Relaxed structures: Si0.84375Ge0.15625/Si0.09375Ge0.90625 on Si(001)

Each layer is strained to the substrate's lattice, and an alloy is one quasirandom cell.

A superlattice of the two layers (Ge50Si46), relaxed in r2SCAN:
96
Lattice="7.682 0 0 0 7.682 0 0 0 33.7737" pbc="T T T"
Ge 3.844 0.012 0.711
Si 7.679 0.006 0.716
Si 0.026 3.835 0.682
Si 3.814 3.83 0.663
Si 1.898 0.01 2.082
Si 5.784 0.005 2.09
Si 1.926 3.83 2.052
Ge 5.755 3.837 2.05
Si 1.918 1.925 3.441
Si 1.941 5.756 3.411
Si 5.74 5.778 3.438
Si 5.764 1.905 3.458
Si 0.003 1.922 4.807
Si 3.838 1.918 4.802
Ge 0.004 5.76 4.81
Si 3.835 5.764 4.804
Si 0.003 0.029 6.189
Si 3.837 0.005 6.168
Si 0 3.813 6.184
Si 3.84 3.837 6.163
Si 1.924 0.012 7.535
Si 5.757 0.012 7.535
Si 1.92 3.831 7.53
Si 5.761 3.831 7.53
Si 1.92 1.922 8.909
Si 5.761 1.925 8.913
Si 1.916 5.762 8.861
Si 5.766 5.759 8.866
Si 0.003 1.919 10.28
Si 3.837 1.943 10.26
Ge 3.838 5.738 10.256
Ge 0.003 5.764 10.277
Si 0.001 0.025 11.671
Ge 3.841 0.03 11.67
Si 0.022 3.817 11.655
Si 3.818 3.814 11.655
Si 1.899 0.01 13.048
Si 5.784 0.013 13.047
Si 1.92 3.83 13.033
Ge 5.762 3.829 13.041
Si 1.913 1.919 14.413
Si 5.771 1.89 14.442
Si 1.938 5.762 14.383
Si 5.745 5.792 14.402
Si 0.009 1.891 15.791
Si 3.834 1.909 15.76
Ge 0.003 5.791 15.784
Si 3.839 5.772 15.756
Ge 3.847 3.838 17.145
Si 0.026 0.025 17.201
Ge 3.815 0.002 17.178
Ge 7.678 3.813 17.18
Si 1.901 0.003 18.589
Ge 5.784 0.028 18.605
Ge 1.929 3.838 18.607
Ge 5.754 3.81 18.632
Ge 1.921 1.889 20.026
Si 5.76 1.912 20.049
Ge 1.918 5.793 20.022
Ge 5.763 5.766 20.045
Ge 3.863 1.913 21.469
Ge 7.659 1.917 21.466
Ge 0.004 5.764 21.49
Ge 3.836 5.768 21.488
Ge 3.844 0.003 22.94
Ge 7.679 0.004 22.936
Ge 0.001 3.835 22.932
Ge 3.84 3.836 22.936
Ge 1.92 0.004 24.388
Ge 5.762 0 24.391
Ge 1.916 3.836 24.394
Ge 5.767 3.84 24.397
Ge 1.916 1.916 25.848
Ge 1.916 5.765 25.847
Ge 5.767 5.769 25.849
Ge 5.767 1.913 25.85
Ge 0.003 1.888 27.315
Ge 3.839 1.916 27.293
Ge 3.843 5.766 27.298
Ge 7.681 5.794 27.32
Ge 3.847 3.837 28.741
Ge 7.677 3.838 28.733
Si 0.018 0.003 28.758
Ge 3.822 0.003 28.763
Si 1.893 -0.001 30.15
Ge 5.791 0.025 30.184
Ge 1.915 3.844 30.177
Ge 5.767 3.815 30.204
Ge 1.908 1.887 31.586
Si 5.773 1.917 31.62
Ge 1.91 5.798 31.593
Ge 5.771 5.763 31.627
Ge 3.858 1.932 33.014
Ge 7.664 1.912 33.057
Ge 0.009 5.77 33.083
Ge 3.83 5.752 33.051
